Relaxed crystal structures

Cu3Se2S2 (I213), relaxed in r2SCAN:
{"group": "I2_13", "cell": {"a": 8.394}, "sites": [["Cu", "12b", 0.8952, 0, 0.25], ["S", "8a", 0.0871, 0.0871, 0.0871], ["Se", "8a", 0.2539, 0.2539, 0.2539]]}

Ac2Te3S2 (Cmcm), relaxed in r2SCAN:
{"group": "Cmcm", "cell": {"a": 4.401, "b": 44.493, "c": 4.368}, "sites": [["Te", "4c", 0, 0.0444, 0.25], ["Te", "4c", 0, 0.4555, 0.25], ["Te", "4c", 0, 0.25, 0.25], ["Ac", "4c", 0, 0.8943, 0.25], ["Ac", "4c", 0, 0.6874, 0.25], ["S", "4c", 0, 0.6213, 0.25], ["S", "4c", 0, 0.8252, 0.25]]}

Ac2Sb3S2 (Cmcm), relaxed in r2SCAN:
{"group": "Cmcm", "cell": {"a": 4.208, "b": 46.294, "c": 4.258}, "sites": [["Sb", "4c", 0, 0.032, 0.25], ["Sb", "4c", 0, 0.4516, 0.25], ["Sb", "4c", 0, 0.25, 0.25], ["Ac", "4c", 0, 0.8922, 0.25], ["Ac", "4c", 0, 0.6878, 0.25], ["S", "4c", 0, 0.6219, 0.25], ["S", "4c", 0, 0.8265, 0.25]]}

Y2Te3S2 (Cmcm), relaxed in r2SCAN:
{"group": "Cmcm", "cell": {"a": 4.203, "b": 41.489, "c": 4.25}, "sites": [["Te", "4c", 0, 0.0478, 0.25], ["Te", "4c", 0, 0.4524, 0.25], ["Te", "4c", 0, 0.2499, 0.25], ["Y", "4c", 0, 0.8922, 0.25], ["Y", "4c", 0, 0.6863, 0.25], ["S", "4c", 0, 0.6231, 0.25], ["S", "4c", 0, 0.8254, 0.25]]}

Ac2Po3S2 (Cmcm), relaxed in r2SCAN:
{"group": "Cmcm", "cell": {"a": 4.483, "b": 45.046, "c": 4.522}, "sites": [["Po", "4c", 0, 0.0448, 0.25], ["Po", "4c", 0, 0.4554, 0.25], ["Po", "4c", 0, 0.25, 0.25], ["Ac", "4c", 0, 0.8933, 0.25], ["Ac", "4c", 0, 0.6853, 0.25], ["S", "4c", 0, 0.6211, 0.25], ["S", "4c", 0, 0.8256, 0.25]]}

Ac3Sb2S2 (I213), relaxed in r2SCAN:
{"group": "I2_13", "cell": {"a": 9.529}, "sites": [["Ac", "12b", 0.3943, 0, 0.25], ["Sb", "8a", 0.0876, 0.0876, 0.0876], ["S", "8a", 0.327, 0.327, 0.327]]}

Ba2Hg3S2 (P4/nmm), relaxed in r2SCAN:
{"group": "P4/nmm", "origin": 2, "cell": {"a": 4.498, "c": 21.749}, "sites": [["Hg", "2a", 0.75, 0.25, 0], ["Hg", "2c", 0.25, 0.25, 0.1357], ["Hg", "2c", 0.25, 0.25, 0.8901], ["S", "2c", 0.25, 0.25, 0.2817], ["Ba", "2c", 0.25, 0.25, 0.4264], ["S", "2c", 0.25, 0.25, 0.5756], ["Ba", "2c", 0.25, 0.25, 0.7222]]}

Pt3Sn2S2 (R-3m), relaxed in r2SCAN:
{"group": "R-3m", "cell": {"a": 6.173, "c": 13.002}, "sites": [["Pt", "9d", 0.5, 0, 0.5], ["Sn", "3a", 0, 0, 0], ["Sn", "3b", 0, 0, 0.5], ["S", "6c", 0, 0, 0.2802]]}

Ac2Te3S2 (C2), relaxed in r2SCAN:
{"group": "C2", "cell": {"a": 9.101, "b": 4.69, "c": 11.745, "beta": 94.18}, "sites": [["Ac", "4c", 0.3507, 0, 0.159], ["S", "4c", 0.6647, 0.0073, 0.0952], ["Te", "4c", 0.0551, -0.0257, 0.3285], ["Te", "2b", 0, 0.3711, 0.5]]}

Ac2Te3S2 (Cmmm), relaxed in r2SCAN:
{"group": "Cmmm", "cell": {"a": 4.401, "b": 44.541, "c": 4.366}, "sites": [["Te", "2b", 0.5, 0, 0], ["Te", "2d", 0, 0, 0.5], ["Te", "4j", 0, 0.2056, 0.5], ["Te", "4i", 0, 0.2944, 0], ["Ac", "4i", 0, 0.063, 0], ["Ac", "4j", 0, 0.3555, 0.5], ["S", "4i", 0, 0.1288, 0], ["S", "4j", 0, 0.4245, 0.5]]}
